Relaxed crystal structures

La2Fe5Ir12 (R-3m), relaxed in r2SCAN:
{"group": "R-3m", "cell": {"a": 8.994, "c": 12.861}, "sites": [["La", "6c", 0, 0, 0.3492], ["Fe", "6c", 0, 0, 0.0925], ["Fe", "9d", 0.5, 0, 0.5], ["Ir", "18f", 0.2888, 0, 0], ["Ir", "18h", 0.1742, 0.8258, 0.4815]]}

La2Fe11Ir6 (R-3m), relaxed in r2SCAN:
{"group": "R-3m", "cell": {"a": 9.069, "c": 12.459}, "sites": [["La", "6c", 0, 0, 0.3451], ["Fe", "6c", 0, 0, 0.0948], ["Fe", "9d", 0.5, 0, 0.5], ["Ir", "18f", 0.2876, 0, 0], ["Fe", "18h", 0.1725, 0.8275, 0.4799]]}

Y2W2Fe3Co12 (R-3m), relaxed in r2SCAN:
{"group": "R-3m", "cell": {"a": 8.394, "c": 12.37}, "sites": [["Y", "6c", 0, 0, 0.3472], ["W", "6c", 0, 0, 0.0979], ["Fe", "9d", 0.5, 0, 0.5], ["Co", "18f", 0.2928, 0, 0], ["Co", "18h", 0.1643, 0.8357, 0.4879]]}

Sr2Fe5Pt12 (R-3m), relaxed in r2SCAN:
{"group": "R-3m", "cell": {"a": 9.138, "c": 13.227}, "sites": [["Sr", "6c", 0, 0, 0.3522], ["Fe", "6c", 0, 0, 0.0902], ["Fe", "9d", 0.5, 0, 0.5], ["Pt", "18f", 0.2943, 0, 0], ["Pt", "18h", 0.179, 0.821, 0.4855]]}
